Relaxed structures: amorphous SiO2/HfO2 with an oxide layer of 75% Na and 25% Be

Each slab has the added oxide between SiO2 below and HfO2 above. Learned potentials melted, quenched and relaxed it. DFT then relaxed only its middle, for up to 12 steps.

A slab (Be2Hf24Na6O101Si24), relaxed in r2SCAN:
157
Lattice="10.5 0 0 0 10.5 0 0 0 28" pbc="T T F"
O 6.747 2.186 5.342
O 5.884 4.93 5.256
O 7.482 9.965 5.408
O 4.007 6.961 5.541
O 6.456 7.503 5.554
O 4.28 2.982 5.705
O 2.08 8.963 5.748
O 2.395 1.121 5.824
Si 5.82 3.424 5.912
O 1.711 3.65 5.908
O 1.597 6.34 5.878
Si 5.43 6.338 5.984
Si 7.099 0.85 6.209
Si 2.645 7.499 6.23
Si 7.484 8.54 6.22
Si 2.865 2.581 6.345
O 9.919 5.189 6.327
O 8.898 7.745 6.267
Si 1.023 4.974 6.519
Si 1.762 10.338 6.579
O 0.201 0.15 6.908
O 5.765 0.5 7.108
O 8.332 1.097 7.229
Si 9.241 6.435 7.157
O 6.34 3.605 7.453
O 5.428 6.012 7.599
O 7.943 5.783 7.848
O 2.886 7.628 7.835
O 7.07 8.876 7.768
O 3.097 2.569 7.944
Si 9.657 0.679 8.039
O 2.472 10.2 8.023
O 1.308 4.886 8.121
Si 6.574 5.019 8.235
O 10.321 6.966 8.278
Si 6.027 9.979 8.359
O 10.076 2.051 8.833
Si 3.154 8.936 8.756
O 4.735 9.194 8.887
Si 0.47 5.69 9.235
O 9.518 10.251 9.395
Si 3.095 2.658 9.539
O 6.648 0.296 9.588
O 6.654 5.096 9.842
O 10.063 4.475 9.928
Na 7.949 7.347 9.988
Si 0.034 2.892 10.087
O 3.893 3.942 10.139
O 3.746 1.305 10.159
O 1.631 2.873 10.187
O 2.505 8.85 10.206
O 1.317 6.371 10.39
Si 9.68 0.257 10.983
Si 6.712 10.301 11.141
O 6.917 2.79 11.213
O 6.623 8.711 11.159
O 10.023 1.866 11.255
Si 6.81 4.331 11.346
O 0.403 9.861 11.574
O 8.234 0.141 11.728
Si 1.925 9.28 11.658
Si 4.003 1.075 11.764
Si 3.933 4.113 11.772
O 5.499 0.488 12.021
Si 1.519 6.28 12.007
O 5.361 4.813 12.108
O 8.032 4.986 12.239
O 8.663 7.463 12.175
O 2.904 10.449 12.245
O 2.769 5.205 12.252
O 3.774 2.594 12.41
O 1.975 7.812 12.432
Be 7.229 8.035 12.484
Na 4.46 6.976 12.621
O 0.172 5.74 12.695
Na 8.383 2.385 12.864
Si 9.023 6.123 13.019
O 6.324 7.835 13.601
Na 0.651 4.107 14.612
O 8.867 6.098 14.582
Be 5.216 7.962 14.645
O 9.336 2.761 14.695
Na 6.299 0.151 14.819
Na 6.488 5.405 14.789
O 4.48 6.625 14.915
O 4.619 9.281 15.071
O 2.416 4.4 16.419
O 7.707 0.831 16.48
O 10.226 0.802 16.526
O 2.486 1.055 16.53
O 5.001 1.157 16.478
O 4.97 4.317 16.48
O 7.692 4.506 16.53
O 10.22 4.566 16.532
O 7.687 8.042 16.538
O 10.264 8.025 16.487
Hf 9.076 2.683 16.573
Hf 3.69 6.064 16.646
O 2.716 7.969 16.643
Hf 3.712 9.88 16.709
Hf 9.067 6.244 16.763
Hf 3.794 2.725 17.012
Hf 9.109 9.691 16.993
O 5.275 6.409 17.855
Hf 6.41 1.016 18.034
Hf 6.407 4.443 18.029
Hf 1.201 7.96 18.048
O 5.281 9.589 17.957
Hf 1.093 0.961 18.055
Hf 1.079 4.492 18.063
Hf 6.505 7.974 18.13
O 0.016 2.709 18.158
O 10.495 6.274 18.284
O 5.213 2.727 18.439
O 7.719 2.695 18.431
O 0.002 9.674 18.435
O 2.525 6.139 18.483
O 7.781 6.218 18.5
O 2.518 9.767 18.5
O 2.505 2.757 18.553
O 7.777 9.75 18.568
O 1.37 0.982 20.186
O 6.622 0.979 20.188
O 1.367 4.469 20.196
O 6.617 4.468 20.19
O 1.369 7.968 20.185
O 6.62 7.969 20.183
O 3.895 0.972 20.377
O 9.145 0.975 20.384
O 3.891 4.468 20.39
O 9.142 4.472 20.393
O 3.891 7.966 20.374
O 9.142 7.973 20.381
Hf 2.775 2.719 20.676
Hf 8.027 2.723 20.678
Hf 2.774 6.216 20.675
Hf 8.027 6.221 20.672
Hf 2.779 9.72 20.663
Hf 8.029 9.723 20.671
Hf 0.114 0.973 21.77
Hf 5.361 0.969 21.767
Hf 0.111 4.471 21.779
Hf 5.362 4.467 21.772
Hf 0.111 7.972 21.768
Hf 5.36 7.966 21.762
O 1.403 2.719 22.149
O 6.651 2.721 22.147
O 1.401 6.224 22.146
O 6.651 6.22 22.139
O 1.402 9.723 22.13
O 6.65 9.72 22.134
O 4.211 2.715 22.202
O 9.463 2.721 22.206
O 4.212 6.222 22.198
O 9.461 6.227 22.2
O 4.212 9.717 22.188
O 9.464 9.722 22.199

A slab (Be2Hf24Na6O101Si24), relaxed in r2SCAN:
157
Lattice="10.5 0 0 0 10.5 0 0 0 28" pbc="T T F"
O 0.84 8.941 5.177
O 9.098 7.178 5.42
O 3.725 9.862 5.441
O 5.346 7.885 5.496
O 6.382 10.398 5.631
O 1.665 0.791 5.744
O 8.989 4.465 5.682
O 8.192 1.866 5.837
O 2.261 3.598 5.909
O 4.191 5.452 5.873
O 6.791 5.821 5.897
Si 2.143 9.735 5.882
Si 9.937 8.491 5.956
O 8.937 9.77 6.046
Si 5.168 9.394 6.064
Si 8.383 5.905 6.166
Si 7.77 0.373 6.345
Si 5.375 6.476 6.295
Si 1.586 2.216 6.506
Si 9.028 3.075 6.534
O 0.037 2.566 6.712
Si 2.922 4.879 6.7
O 1.899 6.135 6.939
O 2.336 8.826 7.243
O 10.449 7.977 7.411
Si 1.474 7.513 7.719
O 5.347 9.317 7.693
O 8.534 5.994 7.792
O 7.542 0.557 7.941
O 2.355 1.893 7.893
O 5.153 6.781 7.892
O 8.458 3.424 8.032
O 3.437 4.273 8.131
O 10.253 0.816 8.77
Si 5.214 8.133 8.807
Si 2.932 2.97 8.946
Si 8.52 4.809 8.902
Si 8.673 0.504 9.145
O 1.644 7.55 9.32
O 6.555 8.049 9.668
Si 1.003 1.026 9.834
O 7.133 4.987 9.776
O 4.013 8.42 9.819
O 8.653 9.526 9.78
O 2.031 10.262 9.755
O 1.618 2.585 9.935
O 4.195 2.64 9.918
O 9.72 4.722 9.978
Si 2.447 8.711 10.193
O 8.35 1.479 10.411
Si 7.511 8.834 10.71
O 0.321 0.889 11.319
Si 6.709 5.13 11.348
Si 4.502 2.819 11.52
O 6.598 9.95 11.486
Si 9.639 4.464 11.595
Si 9.325 1.434 11.728
O 5.731 3.872 11.727
O 8.291 7.885 11.71
O 2.285 8.444 11.737
O 6.057 6.486 11.981
O 9.456 2.97 12.141
O 0.585 4.901 12.149
O 8.212 5.143 12.098
O 2.958 5.818 12.094
O 4.953 1.401 12.181
O 3.068 3.278 12.195
Na 0.012 8.167 12.237
Si 5.681 0.01 12.693
Si 2.143 4.594 12.703
Be 7.464 7.088 12.739
Hf 3.993 7.3 12.839
O 8.911 0.52 12.959
O 4.572 9.366 13.018
Na 2.045 1.483 13.149
O 6.448 0.243 14.092
O 7.677 7.185 14.194
Be 3.466 9.585 14.17
O 1.899 4.38 14.272
O 4.522 6.266 14.346
O 2.803 8.203 14.33
O 0.102 8.943 14.358
O 0.37 1.905 14.65
Hf 9.863 0.217 14.668
O 3.268 0.464 14.723
Na 6.673 3.236 14.786
O 8.738 4.094 15.014
O 4.431 3.379 15.195
Hf 0.156 3.863 15.323
O 10.417 6.101 15.425
Hf 1.268 7.707 15.546
Hf 8.295 6.005 15.569
Si 6.766 0.182 15.722
O 8.367 0.329 15.903
Hf 4.278 5.19 15.943
Hf 4.029 1.617 16.114
O 6.038 1.543 16.247
O 6.336 5.381 16.228
O 2.495 6.321 16.575
O 6.175 9.447 16.551
O 1.304 9.191 16.809
O 0.135 3.238 17.17
O 3.074 2.883 17.374
O 8.346 6.518 17.458
O 3.863 0.255 17.719
O 4.517 5.569 18.015
Hf 6.557 6.036 18.261
Na 8.008 2.434 18.519
Hf 1.517 2.857 18.5
Hf 2.273 9.65 18.498
Hf 5.55 9.642 18.474
Hf 2.811 6.454 18.64
O 3.835 8.298 18.563
Na 4.991 2.812 18.846
O 6.378 0.811 19.088
O 1.384 0.921 19.067
O 6.752 4.343 19.113
O 1.653 4.726 19.114
Na 9.508 7.341 19.149
O 1.353 7.869 19.116
O 6.503 7.94 19.073
O 2.8 2.713 20.76
O 8.048 2.724 20.752
O 2.802 6.219 20.759
O 8.052 6.21 20.752
O 2.798 9.715 20.76
O 8.046 9.712 20.751
O 0.274 2.717 20.946
O 5.522 2.717 20.947
O 5.525 6.216 20.945
O 0.272 9.717 20.946
O 5.521 9.717 20.947
O 0.277 6.218 20.951
Hf 1.391 0.967 21.242
Hf 6.638 0.967 21.235
Hf 1.394 4.467 21.242
Hf 6.645 4.467 21.237
Hf 1.393 7.968 21.244
Hf 6.64 7.967 21.234
Hf 4.059 2.715 22.342
Hf 9.306 2.716 22.336
Hf 4.062 6.215 22.34
Hf 9.306 6.214 22.338
Hf 4.056 9.715 22.343
Hf 9.305 9.715 22.335
O 2.765 0.965 22.714
O 8.015 0.968 22.7
O 2.77 4.468 22.712
O 8.018 4.469 22.713
O 2.768 7.968 22.716
O 8.016 7.964 22.704
O 5.208 0.966 22.767
O 10.455 0.966 22.764
O 5.212 4.466 22.765
O 10.459 4.465 22.766
O 5.21 7.965 22.763
O 10.456 7.968 22.767

A slab (Be2Hf24Na6O101Si24), relaxed in r2SCAN:
157
Lattice="10.5 0 0 0 10.5 0 0 0 28" pbc="T T F"
O 9.739 0.756 5.213
O 1.187 9.284 5.342
O 9.006 8.667 5.54
O 8.738 3.546 5.639
O 8.251 6.157 5.624
Si 10.173 9.781 5.799
O 3.973 8.956 5.941
O 2.245 6.961 5.999
O 6.047 0.08 6.057
Si 9.345 2.083 6.123
O 5.645 2.652 6.149
O 3.972 4.904 6.148
O 6.487 8.022 6.21
Si 2.411 8.58 6.214
Si 8.047 7.609 6.337
Si 8.325 4.835 6.561
Si 5.438 9.182 6.617
O 3.032 2.526 6.667
O 0.265 2.458 6.789
Si 4.377 3.445 6.78
Si 6.451 1.424 6.861
Si 2.793 5.747 6.927
O 8.058 1.578 6.983
Si 1.647 2.975 7.421
O 1.712 4.614 7.399
O 6.914 4.845 7.408
O 10.213 9.863 7.42
O 9.506 5.06 7.674
O 2.159 9.079 7.75
O 8.411 7.379 7.946
O 3.34 6.514 8.24
O 4.755 3.789 8.341
O 0.404 7.352 8.343
O 5.422 9.258 8.26
O 5.941 1.275 8.394
Si 0.667 8.96 8.364
Si 9.608 6.411 8.572
Si 6.05 4.673 8.789
O 1.731 2.239 8.851
Si 5.505 10.484 9.308
O 5.625 6.143 9.374
Si 4.035 6.444 9.665
O 0.876 9.338 9.919
O 6.881 4.024 10.014
O 9.321 6.163 10.122
O 0.013 3.828 10.153
O 6.765 10.134 10.223
Si 1.103 2.654 10.32
O 3.387 5.136 10.333
O 4.254 10.343 10.319
O 9.148 10.373 10.301
O 3.845 7.742 10.537
Na 7.02 7.785 10.505
O 0.73 1.252 11.03
Si 0.085 10.258 10.996
O 7.928 1.934 11.089
Si 7.859 0.332 11.167
Si 10.003 5.051 11.168
O 4.514 2.883 11.409
Si 7.51 3.448 11.412
O 2.089 3.223 11.48
Si 3.446 4.107 11.547
Si 4.174 9.072 11.49
O 8.717 4.388 11.899
Na 2.949 1.016 11.973
Na 1.417 7.805 11.998
O 0.519 5.736 12.133
O 5.567 8.73 12.237
O 2.932 9.379 12.397
O 10.455 9.617 12.441
O 7.868 10.158 12.634
O 5.558 0.835 12.689
O 6.577 3.39 12.727
Si 5.313 2.372 12.78
O 3.739 4.991 12.862
Be 6.144 9.948 13.265
Be 9.233 9.861 13.411
O 4.279 2.739 13.994
Na 5.276 7.399 14.309
Si 4.009 4.345 14.384
Na 0.752 5.575 14.355
O 5.936 9.62 14.776
O 9.315 9.878 14.875
O 5.346 4.998 14.966
O 2.547 4.44 15.053
Na 2.462 1.963 15.356
O 3.904 0.516 16.642
O 0.826 0.552 16.667
O 0.479 5.776 16.684
O 7.658 5.892 16.714
O 4 8.46 16.73
Hf 5.65 9.71 16.69
O 0.543 3.289 16.814
O 4.064 3.25 16.825
O 7.613 3.36 16.8
O 0.718 8.507 16.768
Hf 9.552 9.735 16.76
O 7.6 8.863 16.896
Hf 5.853 4.693 17.022
O 4.025 5.743 16.96
Hf 2.305 4.615 17.172
Hf 9.297 4.659 17.233
Hf 2.355 9.812 17.242
O 6.043 0.864 17.9
O 9.164 0.881 17.959
Hf 0.581 1.908 18.248
Hf 4.139 1.905 18.248
Hf 7.572 2.085 18.334
Hf 0.546 7.175 18.313
Hf 4.095 7.175 18.348
Hf 7.584 7.34 18.267
O 5.905 6.088 18.506
O 2.361 0.788 18.644
O 9.31 6.05 18.643
O 2.236 6.061 18.605
O 2.317 3.287 18.745
O 5.766 8.593 18.697
O 9.41 8.581 18.708
O 5.819 3.325 18.753
O 9.344 3.322 18.8
O 2.352 8.558 18.811
O 0.564 2.171 20.427
O 4.089 2.172 20.429
O 7.577 2.169 20.433
O 0.579 7.422 20.425
O 4.099 7.423 20.422
O 7.589 7.42 20.427
O 0.581 4.697 20.625
O 4.087 4.698 20.626
O 7.583 4.7 20.631
O 0.58 9.949 20.618
O 4.084 9.951 20.616
O 7.583 9.951 20.625
Hf 2.332 3.591 20.91
Hf 5.834 3.585 20.918
Hf 9.329 3.585 20.916
Hf 2.333 8.84 20.902
Hf 5.835 8.836 20.906
Hf 9.331 8.835 20.909
Hf 0.576 0.922 22.01
Hf 4.081 0.921 22.011
Hf 7.579 0.922 22.018
Hf 0.585 6.174 22.011
Hf 4.09 6.176 22.01
Hf 7.587 6.176 22.017
O 2.323 2.221 22.377
O 5.829 2.219 22.395
O 9.322 2.219 22.393
O 2.336 5.034 22.434
O 5.834 5.03 22.442
O 9.338 5.029 22.44
O 2.34 7.474 22.374
O 5.84 7.473 22.386
O 9.335 7.471 22.388
O 2.33 10.281 22.428
O 5.826 10.276 22.433
O 9.332 10.276 22.436

A slab (Be2Hf24Na6O101Si24), relaxed in r2SCAN:
157
Lattice="10.5 0 0 0 10.5 0 0 0 28" pbc="T T F"
O 8.508 2.124 5.344
O 0.157 7.94 5.312
O 2.84 7.321 5.394
O 8 7.351 5.355
O 0.565 1.267 5.499
O 2.162 9.77 5.508
O 5.884 2.443 5.584
O 5.411 6.386 5.559
O 3.276 1.653 5.715
O 7.429 4.682 5.712
O 9.048 9.944 5.71
Si 1.643 8.293 5.891
Si 9.534 1 5.977
Si 7.337 3.072 6.018
Si 6.974 6.236 6.031
Si 9.2 8.319 5.961
Si 1.981 0.748 6.124
Si 3.934 6.487 6.253
Si 4.66 1.943 6.533
O 3.195 5.057 6.479
O 4.979 0.571 7.349
O 1.437 8.235 7.488
O 9.583 1.3 7.581
O 7.467 2.858 7.626
O 4.41 3.12 7.623
O 7.012 6.582 7.632
O 9.196 7.953 7.564
O 4.149 7.168 7.695
O 1.915 0.639 7.769
Si 3.121 4.091 7.766
O 1.792 3.168 7.898
O 7.395 0.229 8.196
Si 8.22 1.629 8.384
Si 5.835 0.018 8.602
Si 8.152 7.243 8.592
O 5.495 8.995 8.835
Si 1.863 1.843 8.861
O 3.476 4.795 9.139
Si 4.298 8.008 9.054
Si 1.581 8.153 9.119
O 8.895 6.029 9.381
O 2.995 8.892 9.396
O 3.196 1.707 9.742
Na 0.198 4.637 9.693
O 1.782 6.591 9.668
O 7.58 8.253 9.68
O 5.552 1.018 9.83
O 8.527 2.327 9.806
Na 6.215 4.757 9.786
O 0.602 2.007 9.879
O 0.56 8.755 10.187
Si 3.119 5.857 10.285
O 4.384 6.899 10.259
O 9.348 0.026 10.383
Si 9.721 1.584 10.627
Si 4.461 1.726 10.917
Be 8.688 5.777 10.935
O 5.063 3.325 11.141
Si 7.464 7.876 11.276
Si 9.988 9.318 11.27
O 7.271 6.291 11.4
O 2.947 4.998 11.614
O 9.734 4.981 11.671
O 9.003 8.15 11.739
O 6.442 8.918 11.938
O 3.244 2.229 12.12
O 5.271 0.836 12.182
O 9.641 1.936 12.169
Si 3.834 3.744 12.268
O 10.4 10.045 12.663
Na 6.606 2.756 12.942
Si 6.279 10.23 12.903
O 7.785 0.39 13.142
Si 9.406 0.742 13.294
Si 9.662 4.696 13.285
Na 3.358 0.41 13.637
O 8.225 3.949 13.633
O 4.389 4.204 13.673
O 0.424 3.861 13.859
O 9.425 6.028 14.214
O 5.533 9.84 14.238
O 9.91 1.212 14.701
O 2.43 1.667 15.086
O 3.034 6.885 15.249
Hf 7.883 5.205 15.263
Hf 0.781 2.579 15.369
Hf 4.006 5.243 15.483
O 6.057 6.024 15.48
Be 5.131 9.905 15.7
O 2.301 4.133 16.188
O 4.745 0.708 16.409
O 8.171 3.699 16.499
Na 10.063 7.73 16.625
O 4.842 3.542 16.664
O 4.929 8.715 16.685
O 7.915 8.822 16.718
Na 6.699 2.063 16.84
O 1.482 9.201 16.826
Hf 3.314 2.12 16.903
O 8.431 6.214 16.944
Hf 2.705 7.608 17.135
Hf 6.565 7.429 17.178
O 1.211 2.3 17.348
O 4.179 6.075 17.437
O 1.342 6.269 17.708
O 9.748 0.676 17.907
Hf 1.411 4.36 18.199
Hf 8.24 4.629 18.312
O 6.592 0.524 18.38
O 3.062 0.706 18.372
Hf 5.041 4.572 18.447
Hf 8.288 9.942 18.354
Hf 4.827 10.056 18.372
Hf 0.997 10.351 18.354
O 6.575 5.891 18.534
O 6.677 3.389 18.832
O 3.196 3.529 18.788
O 10.071 3.881 18.779
O 3.294 8.559 18.849
O 6.475 8.539 18.878
O 10.111 8.838 18.877
O 1.36 4.628 20.489
O 4.857 4.635 20.486
O 8.359 4.629 20.484
O 1.361 9.877 20.488
O 4.858 9.884 20.484
O 8.355 9.88 20.485
O 1.358 2.1 20.68
O 4.858 2.107 20.679
O 8.359 2.103 20.681
O 1.358 7.349 20.682
O 4.858 7.357 20.685
O 8.358 7.352 20.675
Hf 3.107 3.22 20.97
Hf 6.609 3.221 20.967
Hf 10.109 3.216 20.97
Hf 3.107 8.469 20.972
Hf 6.609 8.471 20.968
Hf 10.109 8.466 20.967
Hf 1.358 0.63 22.072
Hf 4.858 0.634 22.069
Hf 8.357 0.631 22.07
Hf 1.357 5.88 22.074
Hf 4.857 5.883 22.073
Hf 8.358 5.882 22.067
O 3.109 4.588 22.445
O 6.609 4.589 22.441
O 10.108 4.587 22.441
O 3.109 9.838 22.445
O 6.608 9.839 22.443
O 10.107 9.836 22.439
O 3.107 1.78 22.496
O 6.607 1.781 22.494
O 10.108 1.778 22.499
O 3.106 7.029 22.5
O 6.611 7.031 22.495
O 10.105 7.029 22.496

A slab (Be2Hf24Na6O101Si24), relaxed in r2SCAN:
157
Lattice="10.5 0 0 0 10.5 0 0 0 28" pbc="T T F"
O 2.934 7.616 5.129
O 2.021 5.082 5.283
O 2.283 10.496 5.497
O 10.009 3.853 5.648
O 4.697 5.555 5.687
Si 3.159 6.142 5.813
O 1.854 2.555 5.903
O 7.084 4.106 5.904
Si 2.674 8.983 6.011
Si 1.091 3.98 6.081
O 6.705 0.15 6.262
Si 2.622 1.268 6.481
O 4.266 1.364 6.469
Si 8.585 3.684 6.495
O 9.384 10.019 6.458
Si 6.032 5.204 6.577
O 4.204 9.258 6.589
O 8.49 2.088 6.838
O 6.965 6.523 6.831
O 1.292 8.655 6.843
Si 5.177 0.056 6.868
Si 8.154 0.487 6.989
O 9.471 7.399 7.061
Si 10.236 8.835 7.254
O 2.877 6.383 7.4
O 1.141 4.42 7.648
O 8.774 4.814 7.675
Si 8.352 6.4 7.693
O 2.164 1.002 8.041
O 5.543 4.683 8.051
O 5.476 10.496 8.431
Si 2.068 5.465 8.464
O 8.065 0.122 8.567
O 10.206 9.215 8.835
Na 5.465 8.147 8.974
O 7.902 6.824 9.181
O 3.266 4.638 9.303
O 1.133 6.457 9.298
Si 4.905 4.768 9.533
Si 2.099 1.131 9.649
Si 9.039 10.005 9.719
O 0.917 2.249 9.875
Si 5.09 0.496 9.96
O 3.699 1.428 10.063
O 5.039 6.262 10.216
O 8.605 2.948 10.283
O 6.363 1.341 10.448
O 5.922 3.813 10.387
O 1.698 10.323 10.472
O 8.165 8.944 10.6
O 9.566 0.648 10.723
Si 8.226 7.319 10.705
O 4.957 9.608 10.714
Si 10.023 2.228 10.788
Si 7.069 2.724 10.937
Si 0.786 6.684 10.88
O 9.705 6.918 11.119
O 1.669 7.902 11.412
O 1.088 5.252 11.495
O 7.135 6.629 11.695
Si 5.471 6.479 11.81
Si 1.679 9.479 11.921
Be 4.372 9.089 12.043
O 0.084 2.906 12.155
O 7.322 2.675 12.504
O 4.906 7.757 12.525
Na 3.384 1.625 12.583
O 4.999 5.144 12.6
O 3.139 9.819 12.566
Si 0.917 4.22 12.73
O 2.498 3.886 13.005
O 0.569 9.809 12.973
Na 7.296 4.581 13.628
Si 3.901 4.453 13.695
Be 7.577 1.754 13.782
O 4.545 2.971 13.89
O 0.157 4.868 13.952
O 6.269 1.073 14.338
Na 9.336 9.83 14.388
O 8.813 1.586 14.619
Na 2.184 9.963 14.699
O 3.825 5.482 14.88
Na 5.527 7.243 14.993
Si 5.432 2.297 15.093
O 8.008 5.564 15.369
O 4.352 9.191 15.406
O 6.432 3.443 15.559
Hf 9.924 5.265 15.793
O 7.489 8.966 15.772
O 4.515 1.346 16.031
Hf 6 10.213 16.141
O 3.008 3.394 16.428
Hf 8.945 1.677 16.592
O 2.123 7.038 16.711
O 9.963 7.01 16.707
O 9.589 10.264 16.943
O 0.519 1.952 16.987
O 8.998 3.767 16.97
Hf 3.34 5.253 16.997
O 7.101 1.083 17.117
O 0.899 4.774 17.087
Hf 7.114 4.773 17.091
Hf 3.344 8.575 17.071
O 2.115 10.286 17.115
O 4.67 6.928 17.16
Hf 2.891 1.698 17.332
Hf 8.668 8.441 17.41
O 7.33 6.775 17.571
O 5.203 4.355 17.813
O 5.171 9.496 17.934
Hf 0.885 6.757 18.457
Hf 0.374 0.141 18.594
Hf 0.245 3.5 18.595
O 10.487 8.615 18.592
Hf 5.853 7.532 18.729
O 2.498 5.368 18.833
O 4.207 1.495 18.886
O 7.486 9.116 18.942
O 9.457 1.799 18.96
O 1.693 1.916 19.014
O 2.858 8.302 18.976
O 7.495 4.503 19.078
O 10.053 5.337 19.19
Hf 5.684 0.176 19.765
Hf 5.686 3.957 19.81
O 4.896 5.956 19.857
O 6.554 2.093 20.102
O 7.221 7.018 20.242
O 5.185 8.558 20.422
O 1.658 10.367 20.421
O 1.293 3.722 20.546
O 9.669 10.342 20.544
O 1.512 6.982 20.561
Hf 2.869 1.73 20.683
Hf 8.475 1.587 20.835
O 3.917 3.549 20.835
Hf 8.508 5.41 20.8
O 9.554 7.2 20.798
Hf 2.812 5.343 20.86
Hf 3.1 8.767 20.869
O 9.164 3.506 21.04
O 4.096 0.191 21.107
O 7.168 0.003 21.203
Hf 8.171 8.71 21.206
O 6.599 4.923 21.58
Hf 5.725 6.787 21.659
O 3.73 6.933 21.921
Hf 0.476 10.44 22.134
Hf 0.3 3.555 22.24
O 1.688 1.772 22.346
Hf 0.415 7.093 22.259
O 9.684 1.59 22.527
O 1.769 8.818 22.499
O 1.681 5.197 22.569
O 9.705 5.381 22.581
O 7.001 7.913 22.611
O 9.742 8.85 22.684

A slab (Be2Hf24Na6O101Si24), relaxed in r2SCAN:
157
Lattice="10.5 0 0 0 10.5 0 0 0 28" pbc="T T F"
O 0.076 7.246 5.201
O 2.615 6.814 5.377
O 7.717 6.801 5.73
O 3.907 4.44 5.782
O 1.752 9.341 5.843
O 5.443 2.107 5.868
O 6.523 4.466 5.919
O 3.986 0.092 6.027
O 5.176 6.732 6.019
Si 1.427 7.761 5.953
Si 9.23 7.217 6.13
Si 3.738 6.014 6.209
O 6.92 10.473 6.213
Si 5.208 3.607 6.345
O 9.103 8.836 6.316
Si 5.449 0.635 6.547
Si 6.545 5.991 6.486
Si 2.524 10.424 6.775
O 1.488 1.186 7
Si 8.323 10.082 6.984
O 9.348 0.839 7.186
O 10.342 3.313 7.215
O 9.539 5.99 7.174
O 1.266 7.563 7.569
Si 0.108 1.765 7.695
O 3.376 6.123 7.794
O 5.057 3.62 7.961
Si 10.142 4.735 7.995
O 6.45 5.825 8.137
O 5.37 0.556 8.166
O 2.964 9.984 8.293
O 7.96 9.428 8.41
O 1.083 5.178 8.605
Si 2.001 6.512 8.566
Si 5.653 4.68 9.024
Si 4.172 0.146 9.172
O 9.154 4.531 9.219
O 0.385 1.787 9.252
Si 6.873 9.437 9.662
Na 2.893 3.701 9.781
O 5.206 9.461 9.794
O 6.833 3.813 9.975
O 4.583 5.162 10.046
O 2.035 7.071 10.079
O 3.44 1.117 10.232
Si 8.384 3.97 10.506
O 7.327 8.184 10.65
O 7.393 0.068 10.774
Si 0.25 2.336 10.8
O 9.121 2.576 10.966
O 2.412 9.372 11.122
O 1.172 3.547 11.181
Si 2.39 0.44 11.42
Na 5.353 6.721 11.468
O 0.87 0.989 11.555
Na 6.084 1.882 11.584
Si 2.189 7.808 11.574
O 8.573 4.999 11.731
Si 7.763 9.303 11.809
O 9.264 9.29 12.32
O 3.348 7.127 12.393
O 0.834 7.781 12.536
Na 2.427 4.921 12.553
O 3.195 0.848 12.706
O 4.549 3.898 12.916
O 6.649 9.203 12.952
Si 8.435 5.433 13.293
Si 9.985 8.217 13.34
O 7.085 2.857 13.382
O 8.971 6.953 13.414
O 6.783 5.456 13.505
Si 5.989 4.007 13.619
O 5.274 0.674 14.087
Si 3.672 0.835 14.255
Si 6.523 10.145 14.282
O 7.817 0.577 14.441
O 9.222 4.536 14.391
Na 0.923 1.731 14.512
Be 3.834 3.653 14.478
Na 4.061 6.88 14.563
Be 7.585 2.088 14.659
O 3.19 2.252 14.821
O 10.062 8.89 14.821
O 2.835 4.782 14.973
O 2.878 10.114 14.964
O 5.414 3.788 15.128
O 6.121 9.105 15.434
O 7.845 2.733 16.115
O 0.674 3.103 16.371
Hf 9.406 4.16 16.368
O 0.666 0.546 16.613
O 4.956 6.121 16.552
O 0.475 5.634 16.722
Hf 9.701 9.617 16.686
Hf 2.214 4.405 16.779
O 7.819 5.427 16.819
O 4.331 0.697 16.939
Hf 6.018 4.355 16.925
Hf 2.514 9.999 16.937
O 7.801 10.441 17.04
O 4.111 3.788 17.348
Hf 5.784 9.699 17.298
O 1.079 8.613 17.354
O 3.91 8.631 17.448
O 9.206 7.979 17.731
Hf 7.809 1.605 18.234
O 9.373 2.953 18.209
Hf 0.559 6.889 18.244
Hf 4.445 6.87 18.236
Hf 0.606 1.847 18.253
O 6.169 2.837 18.286
O 6.24 8.071 18.349
Hf 4.159 2.061 18.4
O 2.496 5.995 18.441
Hf 7.776 6.724 18.359
O 2.224 3 18.477
O 2.452 0.483 18.743
O 9.607 0.385 18.764
O 6.024 5.547 18.821
O 6.034 0.443 18.879
O 9.502 5.71 18.888
O 7.762 1.59 20.449
O 0.768 6.842 20.433
O 4.251 6.843 20.434
O 7.761 6.837 20.431
O 0.765 1.595 20.452
O 4.255 1.595 20.451
O 0.763 4.313 20.644
O 4.263 4.314 20.645
O 7.763 4.308 20.635
O 0.766 9.567 20.634
O 4.261 9.567 20.635
O 7.763 9.563 20.628
Hf 2.513 0.186 20.932
Hf 6.013 0.18 20.927
Hf 9.515 0.18 20.927
Hf 2.513 5.43 20.923
Hf 6.014 5.425 20.918
Hf 9.513 5.424 20.918
Hf 0.763 2.843 22.039
Hf 4.263 2.844 22.038
Hf 7.763 2.841 22.035
Hf 0.765 8.09 22.019
Hf 4.261 8.092 22.02
Hf 7.763 8.089 22.014
O 2.512 1.548 22.414
O 6.013 1.545 22.404
O 9.513 1.543 22.407
O 2.512 6.798 22.398
O 6.011 6.796 22.385
O 9.514 6.793 22.386
O 6.015 9.236 22.446
O 9.512 9.233 22.444
O 2.513 3.992 22.457
O 6.016 3.99 22.457
O 9.509 3.988 22.456
O 2.513 9.24 22.451
